Relaxed structures from a DFT study of atomic H adsorbed on Ir(111) precovered with 3.9 CH3C per nm²

They can include metastable forms and reference structures, such as a clean host or a free molecule. Learned potentials proposed many of the starting structures, and made any amorphous part.

A slab (C8H13Ir96), relaxed in rev-vdW-DF2 with the first 64 atoms held:
117
Lattice="10.9144 0 0 -5.4572 9.4522 0 0 0 27.5" pbc="T T F"
Ir 1.364 0.788 6
Ir 4.093 0.788 6
Ir 6.822 0.788 6
Ir 9.55 0.788 6
Ir 0 3.151 6
Ir 2.729 3.151 6
Ir 5.457 3.151 6
Ir 8.186 3.151 6
Ir -1.364 5.514 6
Ir 1.364 5.514 6
Ir 4.093 5.514 6
Ir 6.822 5.514 6
Ir -2.729 7.877 6
Ir 0 7.877 6
Ir 2.729 7.877 6
Ir 5.457 7.877 6
Ir 0 0 8.228
Ir 2.729 0 8.228
Ir 5.457 0 8.228
Ir 8.186 0 8.228
Ir -1.364 2.363 8.228
Ir 1.364 2.363 8.228
Ir 4.093 2.363 8.228
Ir 6.822 2.363 8.228
Ir -2.729 4.726 8.228
Ir 0 4.726 8.228
Ir 2.729 4.726 8.228
Ir 5.457 4.726 8.228
Ir -4.093 7.089 8.228
Ir -1.364 7.089 8.228
Ir 1.364 7.089 8.228
Ir 4.093 7.089 8.228
Ir 0 1.575 10.456
Ir 2.729 1.575 10.456
Ir 5.457 1.575 10.456
Ir 8.186 1.575 10.456
Ir -1.364 3.938 10.456
Ir 1.364 3.938 10.456
Ir 4.093 3.938 10.456
Ir 6.822 3.938 10.456
Ir -2.729 6.301 10.456
Ir 0 6.301 10.456
Ir 2.729 6.301 10.456
Ir 5.457 6.301 10.456
Ir -4.093 8.665 10.456
Ir -1.364 8.665 10.456
Ir 1.364 8.665 10.456
Ir 4.093 8.665 10.456
Ir 1.364 0.788 12.684
Ir 4.093 0.788 12.684
Ir 6.822 0.788 12.684
Ir 9.55 0.788 12.684
Ir 0 3.151 12.684
Ir 2.729 3.151 12.684
Ir 5.457 3.151 12.684
Ir 8.186 3.151 12.684
Ir -1.364 5.514 12.684
Ir 1.364 5.514 12.684
Ir 4.093 5.514 12.684
Ir 6.822 5.514 12.684
Ir -2.729 7.877 12.684
Ir 0 7.877 12.684
Ir 2.729 7.877 12.684
Ir 5.457 7.877 12.684
Ir 1.364 2.367 14.893
Ir 4.092 2.363 14.894
Ir 6.824 2.366 14.892
Ir 9.549 2.36 14.893
Ir 0.015 4.717 14.903
Ir 2.725 4.725 14.893
Ir 5.471 4.72 14.902
Ir 8.181 4.723 14.891
Ir -1.363 7.095 14.891
Ir 1.366 7.092 14.894
Ir 4.095 7.099 14.907
Ir 6.818 7.091 14.893
Ir -2.716 9.443 14.902
Ir -0.002 9.448 14.892
Ir 2.748 9.441 14.918
Ir 5.45 9.446 14.907
Ir 1.378 3.93 17.056
Ir 6.834 3.93 17.054
Ir -1.351 8.658 17.054
Ir 4.106 8.657 17.124
Ir 2.707 1.549 17.169
Ir 5.505 1.548 17.17
Ir 0.053 1.555 17.163
Ir 8.157 1.558 17.165
Ir -1.353 3.974 17.167
Ir 4.105 3.97 17.169
Ir -2.679 6.272 17.169
Ir -0.025 6.274 17.167
Ir 2.773 6.265 17.163
Ir 5.44 6.267 17.163
Ir -4.072 8.697 17.163
Ir 1.365 8.698 17.165
C -1.349 2.356 18.394
C 4.108 2.354 18.402
C -4.073 7.077 18.396
C 1.378 7.078 18.394
H 4.111 8.653 18.73
C -1.345 2.345 19.887
C 4.108 2.352 19.895
C -4.082 7.081 19.888
C 1.389 7.079 19.887
H 4.108 1.317 20.276
H 9.575 1.307 20.259
H -0.45 2.86 20.274
H 3.213 2.869 20.279
H 5.004 2.867 20.279
H 8.672 2.853 20.276
H 1.392 6.046 20.272
H 6.825 6.049 20.274
H -3.188 7.597 20.277
H 0.498 7.599 20.277
H 2.289 7.596 20.26
H 5.935 7.602 20.262

A slab (C8H13Ir96), relaxed in rev-vdW-DF2 with the first 64 atoms held:
117
Lattice="10.9144 0 0 -5.4572 9.4522 0 0 0 27.5" pbc="T T F"
Ir 1.364 0.788 6
Ir 4.093 0.788 6
Ir 6.822 0.788 6
Ir 9.55 0.788 6
Ir 0 3.151 6
Ir 2.729 3.151 6
Ir 5.457 3.151 6
Ir 8.186 3.151 6
Ir -1.364 5.514 6
Ir 1.364 5.514 6
Ir 4.093 5.514 6
Ir 6.822 5.514 6
Ir -2.729 7.877 6
Ir 0 7.877 6
Ir 2.729 7.877 6
Ir 5.457 7.877 6
Ir 0 0 8.228
Ir 2.729 0 8.228
Ir 5.457 0 8.228
Ir 8.186 0 8.228
Ir -1.364 2.363 8.228
Ir 1.364 2.363 8.228
Ir 4.093 2.363 8.228
Ir 6.822 2.363 8.228
Ir -2.729 4.726 8.228
Ir 0 4.726 8.228
Ir 2.729 4.726 8.228
Ir 5.457 4.726 8.228
Ir -4.093 7.089 8.228
Ir -1.364 7.089 8.228
Ir 1.364 7.089 8.228
Ir 4.093 7.089 8.228
Ir 0 1.575 10.456
Ir 2.729 1.575 10.456
Ir 5.457 1.575 10.456
Ir 8.186 1.575 10.456
Ir -1.364 3.938 10.456
Ir 1.364 3.938 10.456
Ir 4.093 3.938 10.456
Ir 6.822 3.938 10.456
Ir -2.729 6.301 10.456
Ir 0 6.301 10.456
Ir 2.729 6.301 10.456
Ir 5.457 6.301 10.456
Ir -4.093 8.665 10.456
Ir -1.364 8.665 10.456
Ir 1.364 8.665 10.456
Ir 4.093 8.665 10.456
Ir 1.364 0.788 12.684
Ir 4.093 0.788 12.684
Ir 6.822 0.788 12.684
Ir 9.55 0.788 12.684
Ir 0 3.151 12.684
Ir 2.729 3.151 12.684
Ir 5.457 3.151 12.684
Ir 8.186 3.151 12.684
Ir -1.364 5.514 12.684
Ir 1.364 5.514 12.684
Ir 4.093 5.514 12.684
Ir 6.822 5.514 12.684
Ir -2.729 7.877 12.684
Ir 0 7.877 12.684
Ir 2.729 7.877 12.684
Ir 5.457 7.877 12.684
Ir -1.362 2.372 14.907
Ir 1.363 2.355 14.884
Ir 4.096 2.377 14.908
Ir 6.827 2.356 14.884
Ir 0.011 4.719 14.889
Ir 2.733 4.721 14.891
Ir 5.466 4.723 14.89
Ir 8.189 4.718 14.889
Ir -1.362 7.102 14.91
Ir 1.37 7.088 14.879
Ir 4.096 7.112 14.926
Ir 6.82 7.087 14.879
Ir -5.449 9.443 14.902
Ir -2.728 9.444 14.89
Ir 0.014 9.446 14.89
Ir 2.735 9.442 14.902
Ir -1.352 3.977 17.068
Ir 4.104 3.978 17.07
Ir -4.068 8.652 17.147
Ir -1.352 8.707 17.069
Ir 1.365 8.653 17.147
Ir 4.105 8.701 17.147
Ir 2.774 1.535 17.172
Ir 5.439 1.543 17.172
Ir 8.226 1.545 17.172
Ir -0.014 1.551 17.168
Ir 1.377 3.933 17.153
Ir 6.832 3.933 17.15
Ir -2.681 6.258 17.169
Ir -0.019 6.266 17.168
Ir 2.769 6.254 17.164
Ir 5.445 6.262 17.165
C 1.384 2.345 18.404
C 6.835 2.347 18.404
C -4.071 7.062 18.399
C 1.379 7.065 18.398
H 4.116 8.695 18.752
C 1.383 2.356 19.896
C 6.848 2.364 19.896
C -4.069 7.075 19.892
C 1.394 7.076 19.89
H 1.38 1.325 20.287
H 6.855 1.334 20.291
H 0.489 2.878 20.274
H 2.281 2.873 20.275
H 5.953 2.881 20.28
H 7.745 2.888 20.265
H 1.391 6.046 20.282
H 6.849 6.045 20.284
H -3.175 7.598 20.268
H 0.505 7.602 20.277
H 2.298 7.59 20.258
H 5.947 7.592 20.269

A slab (C8H13Ir96), relaxed in rev-vdW-DF2 with the first 64 atoms held:
117
Lattice="10.9144 0 0 -5.4572 9.4522 0 0 0 27.5" pbc="T T F"
Ir 1.364 0.788 6
Ir 4.093 0.788 6
Ir 6.822 0.788 6
Ir 9.55 0.788 6
Ir 0 3.151 6
Ir 2.729 3.151 6
Ir 5.457 3.151 6
Ir 8.186 3.151 6
Ir -1.364 5.514 6
Ir 1.364 5.514 6
Ir 4.093 5.514 6
Ir 6.822 5.514 6
Ir -2.729 7.877 6
Ir 0 7.877 6
Ir 2.729 7.877 6
Ir 5.457 7.877 6
Ir 0 0 8.228
Ir 2.729 0 8.228
Ir 5.457 0 8.228
Ir 8.186 0 8.228
Ir -1.364 2.363 8.228
Ir 1.364 2.363 8.228
Ir 4.093 2.363 8.228
Ir 6.822 2.363 8.228
Ir -2.729 4.726 8.228
Ir 0 4.726 8.228
Ir 2.729 4.726 8.228
Ir 5.457 4.726 8.228
Ir -4.093 7.089 8.228
Ir -1.364 7.089 8.228
Ir 1.364 7.089 8.228
Ir 4.093 7.089 8.228
Ir 0 1.575 10.456
Ir 2.729 1.575 10.456
Ir 5.457 1.575 10.456
Ir 8.186 1.575 10.456
Ir -1.364 3.938 10.456
Ir 1.364 3.938 10.456
Ir 4.093 3.938 10.456
Ir 6.822 3.938 10.456
Ir -2.729 6.301 10.456
Ir 0 6.301 10.456
Ir 2.729 6.301 10.456
Ir 5.457 6.301 10.456
Ir -4.093 8.665 10.456
Ir -1.364 8.665 10.456
Ir 1.364 8.665 10.456
Ir 4.093 8.665 10.456
Ir 1.364 0.788 12.684
Ir 4.093 0.788 12.684
Ir 6.822 0.788 12.684
Ir 9.55 0.788 12.684
Ir 0 3.151 12.684
Ir 2.729 3.151 12.684
Ir 5.457 3.151 12.684
Ir 8.186 3.151 12.684
Ir -1.364 5.514 12.684
Ir 1.364 5.514 12.684
Ir 4.093 5.514 12.684
Ir 6.822 5.514 12.684
Ir -2.729 7.877 12.684
Ir 0 7.877 12.684
Ir 2.729 7.877 12.684
Ir 5.457 7.877 12.684
Ir 0.002 0.007 14.892
Ir 5.456 -0.001 14.896
Ir -1.347 2.355 14.901
Ir 1.365 2.361 14.898
Ir 4.111 2.353 14.898
Ir 6.816 2.358 14.891
Ir -2.726 4.735 14.886
Ir -0.001 4.732 14.901
Ir 2.729 4.735 14.887
Ir 5.456 4.726 14.893
Ir -4.076 7.08 14.896
Ir -1.361 7.089 14.902
Ir 1.371 7.08 14.904
Ir 4.087 7.083 14.89
Ir -2.724 9.448 14.902
Ir 2.724 9.45 14.896
Ir -2.743 6.281 17.05
Ir 0.012 1.569 17.057
Ir 5.469 1.575 17.055
Ir 2.747 6.291 17.056
Ir 2.741 1.606 17.171
Ir 8.197 1.614 17.172
Ir -1.389 3.911 17.165
Ir 1.409 3.916 17.175
Ir 4.065 3.91 17.168
Ir 6.87 3.908 17.173
Ir 0.02 6.314 17.224
Ir 5.466 6.336 17.169
Ir -4.121 8.639 17.167
Ir 4.144 8.636 17.174
Ir -1.333 8.656 17.227
Ir 1.372 8.656 17.151
C 2.697 0.016 18.43
C 8.214 0 18.404
C 0.012 4.669 18.429
C 5.468 4.716 18.398
H -0.683 7.471 18.415
C 2.648 0.032 19.921
C 0 4.616 19.921
C 5.466 4.713 19.892
C 2.747 9.444 19.897
H 1.738 0.547 20.269
H 7.305 0.505 20.277
H 9.095 0.512 20.288
H 3.527 0.559 20.328
H 0.001 3.569 20.266
H 5.469 3.678 20.272
H -0.901 5.114 20.316
H 0.891 5.122 20.329
H 4.567 5.224 20.274
H 6.358 5.233 20.278
H 2.751 8.409 20.275
H -2.818 8.454 20.315

A slab (C8H13Ir96), relaxed in rev-vdW-DF2 with the first 64 atoms held:
117
Lattice="10.9144 0 0 -5.4572 9.4522 0 0 0 27.5" pbc="T T F"
Ir 1.364 0.788 6
Ir 4.093 0.788 6
Ir 6.822 0.788 6
Ir 9.55 0.788 6
Ir 0 3.151 6
Ir 2.729 3.151 6
Ir 5.457 3.151 6
Ir 8.186 3.151 6
Ir -1.364 5.514 6
Ir 1.364 5.514 6
Ir 4.093 5.514 6
Ir 6.822 5.514 6
Ir -2.729 7.877 6
Ir 0 7.877 6
Ir 2.729 7.877 6
Ir 5.457 7.877 6
Ir 0 0 8.228
Ir 2.729 0 8.228
Ir 5.457 0 8.228
Ir 8.186 0 8.228
Ir -1.364 2.363 8.228
Ir 1.364 2.363 8.228
Ir 4.093 2.363 8.228
Ir 6.822 2.363 8.228
Ir -2.729 4.726 8.228
Ir 0 4.726 8.228
Ir 2.729 4.726 8.228
Ir 5.457 4.726 8.228
Ir -4.093 7.089 8.228
Ir -1.364 7.089 8.228
Ir 1.364 7.089 8.228
Ir 4.093 7.089 8.228
Ir 0 1.575 10.456
Ir 2.729 1.575 10.456
Ir 5.457 1.575 10.456
Ir 8.186 1.575 10.456
Ir -1.364 3.938 10.456
Ir 1.364 3.938 10.456
Ir 4.093 3.938 10.456
Ir 6.822 3.938 10.456
Ir -2.729 6.301 10.456
Ir 0 6.301 10.456
Ir 2.729 6.301 10.456
Ir 5.457 6.301 10.456
Ir -4.093 8.665 10.456
Ir -1.364 8.665 10.456
Ir 1.364 8.665 10.456
Ir 4.093 8.665 10.456
Ir 1.364 0.788 12.684
Ir 4.093 0.788 12.684
Ir 6.822 0.788 12.684
Ir 9.55 0.788 12.684
Ir 0 3.151 12.684
Ir 2.729 3.151 12.684
Ir 5.457 3.151 12.684
Ir 8.186 3.151 12.684
Ir -1.364 5.514 12.684
Ir 1.364 5.514 12.684
Ir 4.093 5.514 12.684
Ir 6.822 5.514 12.684
Ir -2.729 7.877 12.684
Ir 0 7.877 12.684
Ir 2.729 7.877 12.684
Ir 5.457 7.877 12.684
Ir 5.457 0.007 14.886
Ir -1.344 2.351 14.921
Ir 1.367 2.371 14.883
Ir 4.095 2.368 14.887
Ir 6.816 2.36 14.882
Ir -2.729 4.733 14.882
Ir 0.002 4.725 14.877
Ir 2.732 4.721 14.891
Ir 5.47 4.719 14.927
Ir -1.37 7.085 14.886
Ir 1.386 7.077 14.921
Ir 4.099 7.089 14.891
Ir 6.818 7.085 14.887
Ir -2.713 9.443 14.925
Ir 5.452 9.446 14.883
Ir 2.731 9.451 14.877
Ir 0.059 1.541 17.072
Ir 6.901 3.893 17.066
Ir 2.752 6.288 17.06
Ir -1.309 8.633 17.073
Ir 2.701 1.565 17.174
Ir 5.469 1.569 17.152
Ir 8.184 1.607 17.174
Ir -1.393 3.924 17.174
Ir 1.368 3.93 17.152
Ir 4.086 3.954 17.223
Ir -2.717 6.295 17.152
Ir -0.005 6.336 17.174
Ir 5.441 6.299 17.223
Ir -4.098 8.694 17.174
Ir 1.332 8.651 17.174
Ir 4.103 8.666 17.152
C 4.101 2.313 18.432
C 0.009 4.721 18.408
H 4.756 5.131 18.412
C -4.045 7.107 18.432
C 2.738 9.448 18.408
C 4.122 2.26 19.922
C 0.026 4.712 19.9
C -3.988 7.116 19.922
C 2.754 9.438 19.9
H 7.321 0.498 20.299
H 9.111 0.501 20.275
H 4.131 1.213 20.267
H 3.233 2.76 20.339
H 5.024 2.765 20.309
H 0.029 3.674 20.275
H -0.863 5.227 20.299
H 0.926 5.226 20.274
H 6.939 6.083 20.309
H -3.077 7.632 20.267
H 6.048 7.636 20.339
H 2.759 8.4 20.274

A slab (C8H13Ir96), relaxed in rev-vdW-DF2 with the first 64 atoms held:
117
Lattice="10.9144 0 0 -5.4572 9.4522 0 0 0 27.5" pbc="T T F"
Ir 1.364 0.788 6
Ir 4.093 0.788 6
Ir 6.822 0.788 6
Ir 9.55 0.788 6
Ir 0 3.151 6
Ir 2.729 3.151 6
Ir 5.457 3.151 6
Ir 8.186 3.151 6
Ir -1.364 5.514 6
Ir 1.364 5.514 6
Ir 4.093 5.514 6
Ir 6.822 5.514 6
Ir -2.729 7.877 6
Ir 0 7.877 6
Ir 2.729 7.877 6
Ir 5.457 7.877 6
Ir 0 0 8.228
Ir 2.729 0 8.228
Ir 5.457 0 8.228
Ir 8.186 0 8.228
Ir -1.364 2.363 8.228
Ir 1.364 2.363 8.228
Ir 4.093 2.363 8.228
Ir 6.822 2.363 8.228
Ir -2.729 4.726 8.228
Ir 0 4.726 8.228
Ir 2.729 4.726 8.228
Ir 5.457 4.726 8.228
Ir -4.093 7.089 8.228
Ir -1.364 7.089 8.228
Ir 1.364 7.089 8.228
Ir 4.093 7.089 8.228
Ir 0 1.575 10.456
Ir 2.729 1.575 10.456
Ir 5.457 1.575 10.456
Ir 8.186 1.575 10.456
Ir -1.364 3.938 10.456
Ir 1.364 3.938 10.456
Ir 4.093 3.938 10.456
Ir 6.822 3.938 10.456
Ir -2.729 6.301 10.456
Ir 0 6.301 10.456
Ir 2.729 6.301 10.456
Ir 5.457 6.301 10.456
Ir -4.093 8.665 10.456
Ir -1.364 8.665 10.456
Ir 1.364 8.665 10.456
Ir 4.093 8.665 10.456
Ir 1.364 0.788 12.684
Ir 4.093 0.788 12.684
Ir 6.822 0.788 12.684
Ir 9.55 0.788 12.684
Ir 0 3.151 12.684
Ir 2.729 3.151 12.684
Ir 5.457 3.151 12.684
Ir 8.186 3.151 12.684
Ir -1.364 5.514 12.684
Ir 1.364 5.514 12.684
Ir 4.093 5.514 12.684
Ir 6.822 5.514 12.684
Ir -2.729 7.877 12.684
Ir 0 7.877 12.684
Ir 2.729 7.877 12.684
Ir 5.457 7.877 12.684
Ir -1.363 2.371 14.888
Ir 1.364 2.363 14.894
Ir 4.095 2.372 14.888
Ir 6.821 2.369 14.902
Ir -2.719 4.72 14.905
Ir -0.006 4.721 14.888
Ir 2.745 4.716 14.898
Ir 5.458 4.725 14.897
Ir -4.091 7.089 14.897
Ir -1.37 7.086 14.903
Ir 1.367 7.094 14.895
Ir 4.098 7.086 14.903
Ir -5.44 9.443 14.898
Ir -2.735 9.447 14.888
Ir 0.015 9.444 14.903
Ir 2.726 9.448 14.895
Ir -1.337 3.923 17.053
Ir 4.091 3.923 17.053
Ir -4.081 8.674 17.053
Ir 1.377 8.658 17.058
Ir -0.026 1.548 17.17
Ir 2.779 1.546 17.172
Ir 5.432 1.55 17.171
Ir 8.234 1.549 17.175
Ir 6.834 3.938 17.188
Ir 1.375 3.974 17.17
Ir -2.722 6.291 17.186
Ir 0.048 6.273 17.174
Ir 2.704 6.275 17.171
Ir 5.473 6.293 17.194
Ir -1.354 8.699 17.171
Ir 4.104 8.699 17.171
H 6.782 5.518 18.298
C 6.835 2.32 18.422
C 1.38 2.354 18.399
C -1.321 7.098 18.42
C 4.073 7.101 18.425
C 6.833 2.294 19.914
C 1.379 2.352 19.892
C -1.305 7.106 19.913
C 4.049 7.113 19.917
H 1.374 1.317 20.273
H 6.821 1.253 20.276
H 5.942 2.812 20.306
H 7.734 2.792 20.308
H 0.486 2.873 20.275
H 2.277 2.864 20.277
H -1.306 6.074 20.302
H 4.033 6.082 20.308
H -2.193 7.632 20.303
H -0.402 7.62 20.283
H 3.151 7.639 20.28
H 4.941 7.627 20.312
